Relaxed structures: amorphous SiO2/HfO2 with an oxide layer of 50% Al and 50% Yb

Each slab has the added oxide between SiO2 below and HfO2 above. Learned potentials melted, quenched and relaxed it. DFT then relaxed only its middle, for up to 12 steps.

A slab (Al4Hf24O108Si24Yb4), relaxed in r2SCAN:
164
Lattice="10.5 0 0 0 10.5 0 0 0 29" pbc="T T F"
O 6.974 1.133 5.239
O 4.211 0.313 5.42
O 9.504 0.503 5.429
O 8.792 3.213 5.429
O 1.548 0.157 5.463
Si 8.408 1.641 5.827
O 10.424 8.464 5.957
Si 5.689 0.572 6.09
Si 2.854 0.858 6.135
O 9.564 5.928 6.077
Si 0.152 10.073 6.122
O 3.076 2.492 6.21
Si 8.686 4.574 6.374
O 7.142 5.053 6.355
O 6.045 9.573 6.584
Si 9.586 7.378 6.854
O 4.683 4.481 6.972
O 8.088 7.968 6.953
O 5.433 1.809 7.126
Si 4.251 2.934 7.272
Si 5.97 5.375 7.419
O 8.391 1.663 7.462
O 5.741 6.997 7.498
Si 6.633 8.383 7.497
O 2.651 0.529 7.745
O 0.504 2.255 7.8
O 0.215 10.229 7.758
O 9.149 4.119 7.868
Si 9.465 2.589 8.264
Si 1.196 0.878 8.379
O 10.138 7.206 8.387
O 3.826 2.789 8.811
O 6.43 4.784 8.855
O 6.766 9.087 8.939
O 9.455 2.275 9.873
O 1.281 1.052 9.985
Si 9.937 7.3 9.984
Si 4.25 3.077 10.344
Si 6.12 4.447 10.402
O 8.823 8.396 10.398
O 5.892 2.793 10.5
Si 7.264 8.937 10.465
O 4.473 4.696 10.585
O 9.653 5.791 10.604
Si 0.358 2.156 10.718
O 0.834 7.784 10.674
O 0.822 3.701 10.932
O 7.136 10.453 11.114
O 6.434 7.869 11.284
O 7.124 5.11 11.421
O 3.353 2.359 11.462
Si 10.409 4.845 11.689
O 3.052 7.21 12.037
Si 1.445 7.363 12.104
O 0.106 1.522 12.234
Al 6.766 6.547 12.345
O 0.798 5.896 12.545
Si 6.752 0.599 12.555
O 9.527 3.882 12.746
O 8.04 1.564 12.901
Al 3.818 1.881 13.043
O 5.584 1.67 13.122
Si 9.434 2.297 13.102
O 5.326 6.095 13.15
O 1.057 8.379 13.324
O 3.203 0.229 13.435
Si 3.947 6.792 13.352
O 6.27 9.837 13.442
O 7.857 6.996 13.63
Al 4.649 9.733 14.043
Yb 1.233 10.364 14.131
O 3.001 5.751 14.184
O 4.026 8.146 14.275
O 9.899 1.872 14.635
O 3.674 2.773 14.558
Si 8.332 7.114 15.112
O 9.906 6.711 15.236
Yb 1.534 7.004 15.278
Yb 5.701 2.049 15.404
O 4.704 0.118 15.629
O 7.565 0.827 15.618
Hf 3.246 4.405 15.713
O 1.753 9.08 15.723
O 1.304 4.758 15.767
Si 8.835 1.815 15.928
O 5.391 4.143 15.969
O 8.039 8.448 16.029
O 8.278 3.333 16.075
O 1.717 1.064 16.182
O 7.783 6.002 16.296
Yb 9.889 4.831 16.455
O 3.48 6.303 16.625
Hf 3.097 10.17 16.666
Al 8.097 10.056 16.908
O 9.477 0.91 17.109
Hf 6.637 4.393 17.439
O 2.807 3.326 17.699
O 6.381 2.474 17.768
O 0.243 6.694 17.758
O 10.416 3.275 17.875
Hf 1.288 1.787 18.022
Hf 8.423 7.178 18.011
O 9.198 9.045 18.039
O 3.372 8.701 18.066
O 6.719 10.287 18.066
O 6.397 7.445 18.224
Hf 4.344 6.83 18.277
O 3.107 0.738 18.383
O 8.473 5.102 18.514
O 5.079 4.961 18.656
O 2.662 5.962 19.166
Si 1.107 6.582 19.154
O 0.888 0.217 19.377
Hf 6.498 1.497 19.488
Hf 3.282 3.88 19.534
Hf 9.768 3.878 19.655
Hf 6.473 8.997 19.655
Hf 9.757 9.702 19.814
Hf 3.212 9.761 19.762
O 5.057 0 19.996
O 1.38 2.855 19.992
O 0.347 5.46 19.979
O 8.274 7.865 20.05
O 1.136 8.008 19.998
O 7.997 0.048 20.128
O 4.738 2.625 20.118
O 8.154 2.663 20.1
O 4.631 7.988 20.121
O 2.949 3.889 21.771
O 6.461 3.886 21.773
O 9.957 3.888 21.774
O 2.953 9.136 21.766
O 6.461 9.136 21.767
O 9.956 9.137 21.767
O 2.952 1.359 21.965
O 6.457 1.359 21.963
O 9.954 1.36 21.968
O 2.955 6.608 21.966
O 6.454 6.607 21.962
O 9.953 6.607 21.966
Hf 4.704 2.473 22.25
Hf 1.203 7.722 22.248
Hf 8.204 7.725 22.248
Hf 1.203 2.475 22.257
Hf 8.206 2.477 22.255
Hf 4.705 7.723 22.251
Hf 2.953 5.137 23.357
Hf 6.454 5.139 23.357
Hf 9.953 5.138 23.359
Hf 2.953 10.384 23.352
Hf 6.456 10.388 23.352
Hf 9.954 10.385 23.354
O 1.206 3.841 23.733
O 4.701 3.842 23.721
O 8.209 3.842 23.732
O 1.206 9.088 23.723
O 4.705 9.091 23.721
O 8.207 9.091 23.724
O 1.203 1.03 23.783
O 4.705 1.032 23.775
O 8.204 1.034 23.782
O 1.203 6.284 23.78
O 4.705 6.285 23.783
O 8.2 6.286 23.78

A slab (Al4Hf24O108Si24Yb4), relaxed in r2SCAN:
164
Lattice="10.5 0 0 0 10.5 0 0 0 29" pbc="T T F"
O 3.003 5.303 5.307
O 2.218 7.992 5.34
O 0.328 6.162 5.54
O 0.389 10.054 5.577
Si 1.937 6.441 5.845
O 3.007 0.001 5.87
O 3.948 2.685 5.86
O 8.006 0.011 5.998
O 5.602 4.932 6.087
O 9.13 8.247 6.066
Si 1.809 9.397 6.102
Si 4.059 4.326 6.153
O 8.254 5.712 6.304
Si 9.542 6.713 6.418
Si 9.46 9.825 6.361
Si 3.913 1.186 6.579
O 5.473 0.71 6.735
Si 6.841 5.403 7.084
Si 6.946 0.243 7.241
O 2.064 6.485 7.47
O 3.537 4.511 7.633
O 1.465 8.93 7.665
O 6.519 6.773 7.907
O 10.076 6.903 7.944
O 9.767 10.467 7.851
O 3.166 1.264 8.025
O 7.048 4.171 8.139
O 6.835 9.361 8.111
O 7.665 1.368 8.192
Si 1.074 7.456 8.305
Si 9.141 1.09 8.867
Si 6.793 7.977 8.966
O 10.055 2.446 9.103
Si 3.773 4.298 9.268
Si 2.857 1.53 9.584
O 2.75 3.136 9.737
O 5.289 3.875 9.838
Si 6.902 4.2 9.775
O 0.942 7.595 9.857
O 8.107 7.905 9.926
O 1.469 0.831 10.036
O 5.506 8.112 9.954
O 3.364 5.604 10.152
O 9.284 0.275 10.304
Si 9.758 3.168 10.547
O 8.123 3.341 10.498
O 4.009 1.026 10.574
O 7.151 5.613 10.563
O 0.142 4.497 10.722
O 3.08 8.86 10.838
O 6.627 0.977 11.002
Si 0.259 0.582 11.064
Si 7.998 6.835 11.244
Si 4.549 8.409 11.238
Al 1.51 8.334 11.262
Si 5.193 0.81 11.634
O 10.321 2.067 11.715
Yb 7.629 9.74 11.66
Si 3.283 5.87 11.763
O 9.499 6.506 11.759
O 0.556 9.723 11.865
Si 0.244 5.514 12.019
O 1.672 6.489 12.005
O 5.249 9.659 12.048
O 4.311 7.077 12.156
O 7.253 7.724 12.308
O 3.573 4.655 12.728
O 4.901 1.525 13.077
O 0.208 4.639 13.337
O 8.1 0.141 13.383
O 2.597 9.654 13.845
O 2.205 1.885 14.019
O 0.167 8.333 14.061
O 0.064 0.487 14.281
Yb 0.413 2.821 14.339
Yb 4.696 4.237 14.417
Si 1.049 9.658 14.356
Hf 3.713 0.804 14.486
Si 8.934 0.442 14.676
O 8.805 2.042 15.11
O 6.683 4.124 15.309
O 8.517 6.706 15.428
O 4.045 2.641 15.707
O 4.41 5.778 15.762
O 8.753 9.837 15.842
Hf 10.07 7.724 15.875
Yb 3.124 7.9 15.935
O 4.5 10.038 15.897
O 1.329 6.665 16.009
O 1.347 9.418 15.976
O 1.462 3.605 16.108
Al 7.668 2.864 16.209
Al 7.504 5.537 16.151
Si 2.763 2.79 16.746
O 8.471 4.265 16.971
O 2.506 1.28 17.231
O 7.257 1.503 17.337
O 6.574 6.32 17.497
Hf 1.439 5.303 17.579
O 10.123 0.959 17.663
O 10.05 6.237 17.742
O 3.143 6.593 17.739
O 10.109 8.851 17.686
O 6.659 9.173 17.698
Hf 4.812 5.238 17.8
O 3.116 9.151 17.827
O 3.121 3.96 17.855
Hf 4.927 10.118 17.915
Hf 8.444 10.152 17.888
Hf 1.299 10.265 17.991
O 5.831 3.648 18.242
O 0.242 3.922 18.591
Al 9.095 4.776 18.564
Hf 6.748 2.267 19.238
Hf 6.68 7.557 19.181
Hf 10.14 2.139 19.297
Hf 10.14 7.559 19.307
O 5.21 0.908 19.403
Hf 3.076 7.727 19.375
O 4.94 8.642 19.39
O 8.388 8.646 19.413
O 8.443 3.374 19.465
O 1.327 8.758 19.487
O 8.413 0.835 19.647
O 4.931 6.129 19.626
O 1.441 6.195 19.591
O 1.227 0.907 19.686
O 8.461 6.084 19.675
O 3.168 2.04 21.35
O 6.665 2.04 21.346
O 10.167 2.042 21.347
O 3.169 7.287 21.333
O 6.672 7.291 21.332
O 10.175 7.288 21.331
O 3.172 4.758 21.533
O 6.67 4.761 21.525
O 10.171 4.76 21.531
O 3.17 10.012 21.537
O 6.669 10.014 21.541
O 10.172 10.014 21.535
Hf 1.42 0.629 21.829
Hf 4.919 0.629 21.833
Hf 8.421 0.629 21.83
Hf 1.422 5.875 21.813
Hf 4.921 5.877 21.812
Hf 8.421 5.878 21.811
Hf 3.171 3.293 22.931
Hf 6.67 3.296 22.926
Hf 10.169 3.294 22.929
Hf 3.17 8.536 22.921
Hf 6.671 8.538 22.922
Hf 10.172 8.537 22.919
O 1.416 1.995 23.303
O 4.922 1.998 23.307
O 8.418 2 23.302
O 1.421 4.438 23.347
O 4.922 4.442 23.347
O 8.417 4.444 23.345
O 1.42 7.239 23.289
O 4.924 7.245 23.284
O 8.423 7.245 23.284
O 1.42 9.681 23.351
O 4.917 9.685 23.356
O 8.423 9.686 23.351

A slab (Al4Hf24O108Si24Yb4), relaxed in r2SCAN:
164
Lattice="10.5 0 0 0 10.5 0 0 0 29" pbc="T T F"
O 7.656 1.917 5.525
O 2.867 2.865 5.49
O 5.545 3.432 5.456
O 0.218 3.483 5.452
O 0.972 0.906 5.588
O 0.403 8.743 5.645
O 8.999 10.304 5.645
O 10.279 6.094 5.762
O 8.203 4.44 5.861
Si 1.363 2.436 5.979
Si 7.058 3.302 6.073
Si 9.795 4.607 6.212
O 2.228 7.192 6.175
Si 0.024 10.211 6.166
Si 4.264 2.882 6.336
Si 7.805 0.562 6.39
Si 0.621 7.326 6.385
O 6.435 10.212 6.386
O 4.045 9.175 6.635
O 4.459 1.349 6.865
Si 3.308 7.849 7.183
Si 5.028 10.358 7.168
O 4.31 6.599 7.473
O 1.403 2.57 7.6
O 6.815 3.069 7.644
O 4.238 3.925 7.593
O 10.083 4.404 7.824
O 0.079 10.281 7.804
O 8.265 0.832 7.935
O 2.075 5.135 8.005
O 0.199 7.421 7.97
Si 3.682 5.298 8.227
Si 1.043 3.939 8.4
O 2.537 8.238 8.572
O 5.268 10.115 8.747
Si 9.358 0.05 8.856
Si 6.904 3.358 9.196
Si 1.121 7.87 9.164
O 9.077 9.05 9.382
O 6.453 4.867 9.464
O 8.422 3.112 9.701
O 3.787 5.714 9.81
O 5.864 2.365 9.943
O 1.043 3.746 9.975
O 7.974 6.765 10.041
O 9.649 0.919 10.175
Si 5.337 9.531 10.286
Si 8.235 8.266 10.549
O 4.298 8.314 10.593
O 6.84 9.07 10.573
O 0.93 7.747 10.663
Si 7.018 5.675 10.769
Si 8.941 2.188 10.921
Si 4.211 6.716 11.065
O 5.154 0.302 11.31
Si 5.964 1.717 11.42
O 5.729 6.365 11.476
Si 0.915 3.733 11.6
O 7.583 1.794 11.769
O 7.698 4.729 11.841
O 10.062 2.832 11.881
O 8.954 8.145 11.958
O 2.282 3.148 12.269
O 0.795 5.169 12.333
O 3.195 6.471 12.305
O 5.223 2.538 12.607
Yb 1.214 7.323 12.747
O 2.296 0.251 12.776
Hf 3.446 1.686 13.415
O 0.292 9.219 13.442
Al 9.047 8.963 13.47
O 7.942 10.285 13.452
Yb 7.104 3.811 13.611
Yb 2.43 4.763 13.869
Si 1.646 9.927 14.039
O 2.56 8.598 14.388
O 4.361 0.472 14.598
O 5.884 5.105 14.627
O 1.044 6.253 14.736
Si 7.472 0.428 14.837
O 7.216 2.029 14.801
O 8.955 4.142 14.809
O 2.601 2.846 14.877
O 8.854 7.925 14.873
O 1.373 0.462 15.219
O 3.464 5.653 15.552
O 5.135 7.548 15.648
Si 5.088 5.94 15.727
Yb 9.498 6.067 15.713
O 6.58 9.842 15.658
Hf 4.49 9.423 15.809
O 8.789 0.461 15.854
Hf 9.015 2.533 16.015
Al 1.886 1.794 16.218
Hf 2.163 6.977 16.447
Hf 8.36 8.938 16.701
O 0.334 2.464 16.91
O 2.784 8.816 16.927
O 5.528 5.455 17.234
O 8.246 6.948 17.247
O 3.132 1.337 17.339
O 0.461 6.293 17.302
O 10.184 9.139 17.261
O 8.194 3.483 17.409
O 4.929 9.739 17.732
O 5.534 2.777 17.914
Al 6.643 4.071 17.951
O 2.839 6.274 18.254
O 7.84 9.735 18.485
Hf 3.884 2.477 18.844
Hf 2.906 9.686 18.764
O 2.027 3.312 18.929
O 1.342 0.38 18.988
Al 8.005 6.663 19.003
Hf 0.248 2.677 19.149
O 6.999 5.21 19.213
Hf 4.949 6.2 19.168
Hf 10.235 9.663 19.153
Hf 0.954 6.297 19.262
O 6.545 7.63 19.272
O 1.41 8.273 19.298
Hf 6.043 9.522 19.309
O 10.083 4.545 19.542
O 4.206 0.655 19.724
O 9.525 1.033 19.703
O 4.28 4.437 19.738
O 9.438 7.586 19.66
O 4.183 8.14 19.707
O 0.28 2.665 21.326
O 5.529 2.664 21.324
O 0.281 6.165 21.327
O 5.531 6.166 21.327
O 0.281 9.664 21.326
O 5.531 9.664 21.327
O 3.002 2.663 21.521
O 8.252 2.662 21.52
O 3.002 6.161 21.521
O 8.253 6.161 21.522
O 3.003 9.66 21.522
O 8.252 9.662 21.522
Hf 4.115 0.912 21.809
Hf 9.366 0.912 21.809
Hf 4.116 4.411 21.809
Hf 9.367 4.411 21.81
Hf 4.117 7.911 21.811
Hf 9.366 7.912 21.81
Hf 1.53 2.66 22.91
Hf 6.779 2.66 22.91
Hf 1.53 6.16 22.912
Hf 6.781 6.16 22.911
Hf 1.531 9.659 22.911
Hf 6.78 9.659 22.91
O 0.234 0.914 23.283
O 2.676 0.91 23.332
O 5.484 0.915 23.283
O 7.926 0.91 23.332
O 0.234 4.414 23.284
O 2.676 4.41 23.335
O 5.485 4.414 23.282
O 7.926 4.41 23.334
O 0.234 7.915 23.286
O 2.675 7.908 23.334
O 5.484 7.914 23.285
O 7.925 7.909 23.334

A slab (Al4Hf24O108Si24Yb4), relaxed in r2SCAN:
164
Lattice="10.5 0 0 0 10.5 0 0 0 29" pbc="T T F"
O 1.528 5.65 5.435
O 10.086 7.745 5.534
O 2.357 2.89 5.636
O 7.409 8.107 5.622
O 4.692 8.739 5.575
O 2.846 0.21 5.683
O 0.362 1.265 5.71
O 3.949 4.829 6.059
Si 0.961 7.053 6.116
O 2.122 8.178 6.054
O 8.904 10.155 6.104
Si 1.901 1.433 6.198
Si 2.369 4.428 6.189
O 8.444 2.309 6.335
O 6.804 4.389 6.348
Si 8.849 8.543 6.255
Si 3.306 9.261 6.282
Si 5.981 8.136 6.386
Si 9.491 1.085 6.555
Si 5.364 5.053 6.829
O 5.612 6.641 6.869
Si 8.04 3.655 7.159
O 9.398 4.539 7.41
O 1.598 4.3 7.645
O 0.579 6.617 7.633
O 6.166 9.104 7.694
O 1.927 1.31 7.831
O 8.875 8.168 7.829
O 3.611 9.394 7.881
O 9.86 1.13 8.143
Si 0.256 5.11 8.149
O 5.057 4.369 8.26
O 7.438 3.297 8.636
Si 4.966 9.235 8.772
Si 0.757 1.27 8.947
Si 6.082 3.922 9.408
Si 8.823 8.165 9.41
O 5.174 0.071 9.615
O 0.022 5.071 9.725
O 7.732 7.007 9.659
O 5.133 7.851 9.699
O 0.957 10.444 9.851
O 5.313 2.74 10.149
O 10.286 7.662 10.115
O 0.623 2.382 10.221
O 8.615 9.506 10.217
O 6.128 5.264 10.377
Si 6.3 6.891 10.371
Si 5.213 1.247 10.721
Si 0.316 6.245 10.77
O 1.896 6.307 11.117
Yb 10.369 9.595 11.373
O 6.641 1.102 11.486
O 4.002 1.053 11.72
Si 0.232 2.154 11.786
O 9.273 1.297 11.865
O 6.533 7.525 11.869
O 9.947 6.074 12.122
O 2.85 8.351 12.411
Si 7.833 0.84 12.467
Si 2.679 6.765 12.495
O 1.081 0.847 12.592
O 0.269 3.374 12.794
O 7.932 9.745 12.81
O 3.942 5.874 12.933
Si 6.823 8.574 13.029
Yb 3.551 10.154 13.106
O 10.391 8.425 13.242
Si 10.474 6.868 13.461
O 5.452 9.293 13.609
O 1.542 6.32 13.669
O 7.437 1.642 13.888
O 5.44 3.679 13.905
Si 1.043 0.952 14.264
O 7.135 7.774 14.425
Si 5.976 2.321 14.501
O 4.73 1.281 14.682
O 1.821 2.324 14.675
Yb 0.885 4.267 14.668
O 9.83 6.052 14.713
O 10.05 0.856 14.831
Hf 4.531 5.345 14.771
O 2.224 10.464 14.856
Al 5.604 8.465 15.235
O 4.461 7.213 15.372
O 2.927 4.52 15.708
Yb 8.121 6.483 15.802
Hf 8.692 1.859 15.923
O 6.352 5.218 15.872
Hf 3.222 1.552 16.037
O 6.71 2.534 15.961
O 9.879 3.453 16.072
O 6.113 9.341 16.582
O 1.832 2.441 17.29
O 4.444 2.755 17.288
O 8.769 7.863 17.319
O 8.702 0.438 17.39
O 3.829 0.24 17.466
Hf 6.386 4.004 17.526
O 8.271 5.295 17.616
O 8.2 2.94 17.748
O 0.888 4.999 17.745
O 1.139 10.486 17.73
Hf 2.83 4.169 17.803
O 4.612 5.209 17.767
Al 9.728 4.064 17.921
O 1.414 8.119 18.131
Hf 10.023 9.262 18.099
Al 5.708 9.202 18.226
Al 2.665 9.475 18.198
O 4.089 8.374 18.507
O 6.466 7.763 18.946
Hf 1.245 1.529 19.076
Hf 4.543 1.516 19.081
Hf 8.177 1.479 19.103
O 6.27 2.522 19.137
O 10.08 2.617 19.083
Hf 8.177 6.696 19.104
Hf 0.915 6.489 19.17
Hf 4.77 6.566 19.177
O 6.176 10.498 19.387
O 2.93 2.76 19.458
O 2.801 5.641 19.503
O 9.761 0.068 19.642
O 6.433 5.326 19.565
O 9.76 5.267 19.604
O 9.829 7.845 19.57
O 2.806 0.048 19.677
O 1.079 1.249 21.238
O 4.58 1.248 21.24
O 8.082 1.25 21.239
O 1.082 6.497 21.238
O 4.581 6.498 21.235
O 8.08 6.5 21.237
O 1.085 3.972 21.434
O 4.583 3.971 21.435
O 8.082 3.973 21.433
O 1.087 9.223 21.436
O 4.583 9.221 21.436
O 8.083 9.223 21.434
Hf 2.833 5.086 21.722
Hf 6.333 5.087 21.721
Hf 9.834 5.086 21.72
Hf 2.835 10.336 21.725
Hf 6.333 10.337 21.724
Hf 9.835 10.336 21.722
Hf 1.083 2.5 22.823
Hf 4.583 2.501 22.824
Hf 8.083 2.501 22.823
Hf 1.084 7.75 22.822
Hf 4.583 7.749 22.822
Hf 8.082 7.75 22.822
O 2.831 1.208 23.195
O 6.333 1.208 23.195
O 9.833 1.204 23.195
O 6.334 3.648 23.249
O 9.833 3.646 23.245
O 2.835 6.457 23.192
O 6.331 6.457 23.192
O 9.832 6.455 23.192
O 9.834 8.895 23.245
O 2.833 3.649 23.252
O 2.834 8.898 23.254
O 6.333 8.898 23.25

A slab (Al4Hf24O108Si24Yb4), relaxed in r2SCAN:
164
Lattice="10.5 0 0 0 10.5 0 0 0 29" pbc="T T F"
O 2.196 9.582 5.453
O 3.457 1.497 5.592
O 4.907 9.695 5.611
O 2.229 6.995 5.738
O 3.56 4.339 5.835
O 10.252 8.343 5.968
Si 3.481 10.419 6.023
Si 1.383 8.343 6.171
O 7.583 8.795 6.223
Si 3.714 2.834 6.522
Si 2.72 5.62 6.501
O 10.402 2.577 6.732
Si 6.082 9.27 6.688
O 9.355 0.16 6.808
O 1.267 4.969 6.822
Si 9.071 9.065 6.879
O 5.261 2.635 7.042
O 6.335 0.138 7.503
Si 0.986 3.529 7.496
Si 9.438 1.567 7.588
O 2.467 2.821 7.619
O 5.471 8.047 7.551
O 7.912 2.169 7.741
O 3.667 6.087 7.748
O 3.37 10.364 7.663
O 1.453 8.596 7.777
Si 6.341 1.71 7.858
O 9.073 8.654 8.467
Si 4.519 7.212 8.56
Si 2.511 9.425 8.681
O 0.241 3.894 8.87
O 10.253 1.353 8.982
O 9.43 6.233 9.208
O 3.45 8.221 9.271
O 6.014 1.761 9.456
O 5.477 6.286 9.467
Si 9.05 7.697 9.765
O 1.792 10.296 9.772
Si 10.084 4.902 9.933
Si 0.826 1.063 10.146
O 1.643 2.376 10.456
O 7.59 7.57 10.506
O 8.908 4.052 10.645
Si 6.283 6.6 10.816
Si 5.698 1.974 11.019
O 10.196 8.188 10.982
O 0.538 5.599 11.059
O 4.399 2.845 11.25
O 10.484 0.519 11.395
O 6.787 5.275 11.569
O 5.26 7.563 11.632
Al 2.767 2.478 11.749
O 5.494 0.496 11.834
O 6.976 2.639 11.814
Si 7.821 4.035 11.832
Si 0.52 6.939 11.992
O 8.333 9.725 11.957
Si 9.894 9.748 12.136
O 2.035 7.409 12.216
O 2.85 0.809 12.298
Al 3.708 7.639 12.633
Yb 6.584 9.08 12.699
Si 4.197 0.345 12.939
O 2.257 3.361 13.093
O 9.934 6.859 13.169
O 8.532 4.107 13.262
O 4.191 9.239 13.275
O 0.038 9.559 13.562
O 4.342 6.664 13.882
O 7.007 7.169 13.992
O 4.687 0.971 14.333
Al 8.773 7.031 14.49
O 6.948 10.029 14.495
Si 1.899 3.527 14.62
O 0.394 4.149 14.626
Si 9.292 4.205 14.73
Si 5.598 6.827 14.84
Yb 6.837 1.647 14.94
O 3.058 4.568 15.193
O 8.867 5.585 15.41
O 8.679 2.923 15.518
O 1.969 2.279 15.664
O 8.97 8.328 15.692
Yb 0.227 9.89 15.67
O 5.396 2.992 15.773
O 5.534 5.498 15.787
Si 4.445 4.292 15.944
O 5.454 8.079 15.885
Yb 4.124 9.888 15.861
Al 7.702 9.675 16.042
O 8.85 0.522 16.137
O 2.19 8.964 16.062
O 6.38 0.697 16.815
O 0.454 0.984 17.427
O 3.728 1.147 17.512
Hf 9.178 2.251 17.471
O 3.958 3.862 17.499
O 0.266 3.54 17.582
O 0.377 6.449 17.576
O 7.365 8.892 17.611
Hf 1.973 2.283 17.734
O 7.337 6.363 17.703
O 3.743 6.54 17.66
O 0.142 8.923 17.661
O 7.338 3.218 17.791
Hf 2.038 7.683 17.807
O 4.069 9.03 17.82
Hf 5.498 2.288 17.867
Hf 9.086 7.451 17.926
Hf 5.583 7.472 17.982
O 8.889 0.797 18.961
Hf 7.367 4.812 19.125
Hf 0.328 4.935 19.103
Hf 0.226 10.25 19.133
Hf 3.735 5.071 19.192
Hf 7.233 10.141 19.196
Hf 3.72 10.356 19.213
O 5.578 0.812 19.335
O 1.974 0.888 19.35
O 2.139 3.555 19.446
O 5.557 5.973 19.368
O 9.107 6.014 19.363
O 2.019 6.119 19.413
O 2.038 8.854 19.492
O 5.499 3.483 19.579
O 9.121 3.52 19.567
O 5.735 8.689 19.633
O 9.028 8.764 19.593
O 0.32 4.659 21.235
O 3.819 4.658 21.236
O 7.322 4.66 21.235
O 0.32 9.907 21.217
O 3.816 9.906 21.217
O 7.319 9.907 21.219
O 0.322 2.136 21.426
O 3.824 2.133 21.425
O 7.323 2.135 21.427
O 0.32 7.381 21.418
O 3.821 7.381 21.42
O 7.321 7.381 21.419
Hf 2.073 3.25 21.722
Hf 5.572 3.25 21.722
Hf 9.072 3.251 21.721
Hf 2.071 8.498 21.702
Hf 5.572 8.498 21.701
Hf 9.072 8.497 21.702
Hf 0.322 0.661 22.805
Hf 3.822 0.659 22.805
Hf 7.323 0.661 22.806
Hf 0.321 5.917 22.815
Hf 3.821 5.918 22.816
Hf 7.32 5.918 22.816
O 2.072 1.811 23.241
O 5.574 1.81 23.244
O 9.072 1.81 23.244
O 2.069 4.625 23.19
O 5.571 4.626 23.19
O 9.07 4.625 23.191
O 2.07 7.067 23.235
O 5.571 7.068 23.237
O 9.07 7.067 23.237
O 2.072 9.873 23.17
O 5.57 9.872 23.169
O 9.074 9.87 23.17

A slab (Al4Hf24O108Si24Yb4), relaxed in r2SCAN:
164
Lattice="10.5 0 0 0 10.5 0 0 0 29" pbc="T T F"
O 2.8 1.732 5.249
O 3.78 4.45 5.342
O 2.109 9.531 5.481
O 5.702 6.305 5.597
O 2.849 6.98 5.674
Si 3.501 2.99 6.031
Si 4.111 5.93 5.993
O 8.087 7.658 6.067
Si 2.239 0.499 6.18
Si 1.842 8.138 6.323
O 0.204 7.961 6.38
O 4.866 2.257 6.521
O 8.111 5.045 6.47
Si 7.133 6.383 6.469
O 0.777 1.049 6.606
O 9.102 10.183 6.585
Si 9.228 8.556 6.837
O 8.94 2.442 6.894
Si 9.775 1.052 7.194
O 2.535 3.349 7.296
O 3.264 0.193 7.461
Si 8.142 3.76 7.495
O 4.159 5.885 7.617
O 6.579 3.515 7.773
O 2.259 8.384 7.892
Si 5.511 2.351 7.996
O 6.653 6.576 8.011
O 4.837 8.443 8.025
O 8.918 8.432 8.427
Si 3.508 9.333 8.355
Si 5.133 6.892 8.46
O 6.283 1.079 8.641
O 9.939 0.973 8.814
Si 2.794 3.078 8.865
O 8.663 4.085 9.006
O 4.367 2.756 9.064
O 1.903 1.811 9.266
Si 0.496 1.472 9.943
O 2.407 4.274 9.903
O 3.586 9.789 9.874
O 4.866 6.617 10.016
Si 8.39 8.589 9.954
Si 6.877 0.859 10.116
O 7.774 10.057 10.08
O 7.237 7.529 10.417
O 7.712 2.152 10.51
Si 8.807 3.328 10.454
O 10.306 2.777 10.567
O 0.831 0.415 11.091
O 5.623 0.702 11.105
Si 5.81 7.311 11.131
O 9.452 8.443 11.182
Si 4.467 10.097 11.202
O 2.161 6.525 11.316
Si 2.293 4.885 11.415
O 5.183 8.707 11.596
O 8.529 4.045 11.909
O 3.397 0.23 12.212
O 3.724 4.627 12.201
O 1.075 4.431 12.329
O 1.609 8.861 12.328
Si 1.792 10.473 12.31
O 5.936 6.248 12.374
Si 2.18 7.399 12.673
Si 8.962 8.396 12.748
O 6.037 3.599 12.752
Si 5.085 4.895 12.978
Si 7.605 3.362 13.134
O 7.539 9.169 13.107
O 8.803 6.879 13.281
O 3.649 7.526 13.334
O 7.905 1.799 13.468
O 1.381 0.654 13.698
O 9.879 9.297 13.731
Yb 10.325 5.277 13.761
O 1.393 6.798 13.995
O 7.905 4.463 14.334
Yb 6.806 6.969 14.392
O 5.079 5.324 14.549
Hf 8.122 0.083 14.556
Al 0.692 9.935 14.729
O 10.303 3.628 15.122
Hf 3.232 7.664 15.261
O 5.203 8.141 15.398
O 2.084 9.23 15.534
O 9.893 0.312 15.57
O 7.826 8.637 15.63
O 6.475 0.342 15.881
O 8.302 2.264 16.118
O 9.565 6.149 16.103
Hf 8.564 4.407 16.288
Yb 3.783 1.064 16.443
Hf 10.407 2.109 16.374
O 5.155 2.659 16.413
O 7.02 6.065 16.474
Al 5.965 9.235 16.558
Yb 5.172 4.814 16.717
O 3.287 6.319 16.747
O 1.866 1.862 16.755
Al 6.758 1.965 16.897
Hf 8.452 7.485 17.087
O 4.425 9.732 17.4
O 9.998 3.689 17.664
O 7.058 3.838 17.695
O 6.911 8.723 18.008
O 0.239 0.548 18.162
O 9.663 8.153 18.433
O 7.103 1.299 18.499
Al 1.742 1.36 18.613
O 3.566 1.39 18.562
O 4.095 4.705 18.634
Hf 2.91 6.515 18.734
O 1.947 8.315 18.846
Hf 3.694 9.468 19.345
O 4.386 7.602 19.364
Hf 0.194 9.49 19.407
Hf 7.145 10.072 19.429
O 1.66 2.816 19.572
Hf 10.481 4.019 19.596
Hf 3.758 3.121 19.735
Hf 7.468 3.326 19.654
O 8.762 5.115 19.93
O 1.677 5.473 19.947
O 1.96 0.082 20.001
O 9.183 2.549 19.999
O 5.584 2.831 20.138
O 8.957 10.324 20.096
O 5.329 10.404 20.099
O 0.134 4.109 21.647
O 3.635 4.108 21.644
O 7.135 4.107 21.646
O 0.133 9.358 21.644
O 3.635 9.356 21.645
O 7.134 9.357 21.645
O 0.134 1.385 21.841
O 3.635 1.384 21.84
O 7.135 1.385 21.842
O 0.136 6.636 21.838
O 3.635 6.635 21.842
O 7.136 6.634 21.841
Hf 1.884 0.272 22.126
Hf 5.385 0.271 22.129
Hf 8.883 0.273 22.129
Hf 1.884 5.522 22.129
Hf 5.385 5.522 22.129
Hf 8.885 5.522 22.129
Hf 0.135 2.858 23.23
Hf 3.635 2.858 23.228
Hf 7.135 2.859 23.23
Hf 0.135 8.107 23.227
Hf 3.635 8.108 23.229
Hf 7.136 8.107 23.229
O 1.888 4.152 23.602
O 5.381 4.152 23.602
O 8.882 4.154 23.604
O 1.883 9.402 23.6
O 5.384 9.402 23.602
O 8.883 9.402 23.602
O 1.884 1.711 23.652
O 5.385 1.712 23.653
O 8.885 1.713 23.654
O 1.884 6.962 23.654
O 5.386 6.962 23.654
O 8.887 6.961 23.654
